Relaxed crystal structures

Tl2Cd3Se4 (P42/mcm), relaxed in r2SCAN+rVV10:
{"group": "P4_2/mcm", "cell": {"a": 6.037, "c": 13.956}, "sites": [["Tl", "4j", 0.2688, 0.2688, 0.5], ["Cd", "2d", 0.5, 0.5, 0.25], ["Cd", "4e", 0, 0.5, 0.25], ["Se", "8o", 0.2504, 0.2504, 0.1326]]}

Tl2Cd3Se4 (P42/nnm), relaxed in r2SCAN+rVV10:
{"group": "P4_2/nnm", "origin": 1, "cell": {"a": 6.034, "c": 13.906}, "sites": [["Tl", "4f", 0.75, 0.75, 0.75], ["Cd", "2b", 0, 0, 0.5], ["Cd", "4c", 0.5, 0, 0], ["Se", "8m", 0.2507, 0.2507, 0.118]]}

Tl2Ag3ScSe4 (P42/nnm), relaxed in r2SCAN+rVV10:
{"group": "P4_2/nnm", "origin": 1, "cell": {"a": 6.039, "c": 13.828}, "sites": [["Tl", "4f", 0.75, 0.75, 0.75], ["Sc", "2a", 0, 0, 0], ["Ag", "2b", 0, 0, 0.5], ["Ag", "4c", 0.5, 0, 0], ["Se", "8m", 0.2354, 0.2354, 0.1176]]}
